Relaxed structures: Mn4Pd3Ni

In Mn4Pd3Ni, every Ni atom was replaced by Fe, Cu or Pt. Each began in the structure of Mn4Pd3Ni, and the atoms and the lattice relaxed within its symmetry.

Mn4Pd3Fe (P4/mmm), spin-polarized, relaxed in PBEsol:
{"group": "P4/mmm", "cell": {"a": 2.853, "c": 13.141}, "sites": [["Fe", "1d", 0.5, 0.5, 0.5], ["Mn", "2g", 0, 0, 0.1336], ["Mn", "2g", 0, 0, 0.3958], ["Pd", "1c", 0.5, 0.5, 0], ["Pd", "2h", 0.5, 0.5, 0.2667]]}

Mn4Pd3Fe (P4/mmm), spin-polarized, relaxed in HSE06:
{"group": "P4/mmm", "cell": {"a": 3.007, "c": 13.595}, "sites": [["Fe", "1d", 0.5, 0.5, 0.5], ["Mn", "2g", 0, 0, 0.1249], ["Mn", "2g", 0, 0, 0.373], ["Pd", "1c", 0.5, 0.5, 0], ["Pd", "2h", 0.5, 0.5, 0.2483]]}

Mn4Pd3Cu (P4/mmm), spin-polarized, not the ground state, relaxed in PBEsol (doubtful: two programs disagree under PBEsol):
{"group": "P4/mmm", "cell": {"a": 2.924, "c": 13.07}, "sites": [["Cu", "1d", 0.5, 0.5, 0.5], ["Mn", "2g", 0, 0, 0.1289], ["Mn", "2g", 0, 0, 0.3859], ["Pd", "1c", 0.5, 0.5, 0], ["Pd", "2h", 0.5, 0.5, 0.2579]]}

Mn4Pd3Cu (P4/mmm), spin-polarized, not the ground state, relaxed in HISS:
{"group": "P4/mmm", "cell": {"a": 3.095, "c": 12.985}, "sites": [["Cu", "1d", 0.5, 0.5, 0.5], ["Mn", "2g", 0, 0, 0.1263], ["Mn", "2g", 0, 0, 0.3792], ["Pd", "1c", 0.5, 0.5, 0], ["Pd", "2h", 0.5, 0.5, 0.2523]]}

Mn4Pd3Cu (P4/mmm), spin-polarized, not the ground state, relaxed in HSE06:
{"group": "P4/mmm", "cell": {"a": 3.066, "c": 13.009}, "sites": [["Cu", "1d", 0.5, 0.5, 0.5], ["Mn", "2g", 0, 0, 0.1273], ["Mn", "2g", 0, 0, 0.3814], ["Pd", "1c", 0.5, 0.5, 0], ["Pd", "2h", 0.5, 0.5, 0.2538]]}

Mn4Pd3Pt (P4/mmm), spin-polarized, not the ground state, relaxed in PBEsol:
{"group": "P4/mmm", "cell": {"a": 2.932, "c": 13.428}, "sites": [["Mn", "2g", 0, 0, 0.1248], ["Mn", "2g", 0, 0, 0.3745], ["Pd", "1c", 0.5, 0.5, 0], ["Pd", "2h", 0.5, 0.5, 0.2493], ["Pt", "1d", 0.5, 0.5, 0.5]]}

Mn4Pd3Pt (P4/mmm), spin-polarized, not the ground state, relaxed in HISS:
{"group": "P4/mmm", "cell": {"a": 3.033, "c": 13.602}, "sites": [["Mn", "2g", 0, 0, 0.1256], ["Mn", "2g", 0, 0, 0.3762], ["Pd", "1c", 0.5, 0.5, 0], ["Pd", "2h", 0.5, 0.5, 0.2501], ["Pt", "1d", 0.5, 0.5, 0.5]]}

Mn4Pd3Pt (P4/mmm), spin-polarized, not the ground state, relaxed in HSE06:
{"group": "P4/mmm", "cell": {"a": 3.025, "c": 13.544}, "sites": [["Mn", "2g", 0, 0, 0.1253], ["Mn", "2g", 0, 0, 0.3755], ["Pd", "1c", 0.5, 0.5, 0], ["Pd", "2h", 0.5, 0.5, 0.2497], ["Pt", "1d", 0.5, 0.5, 0.5]]}
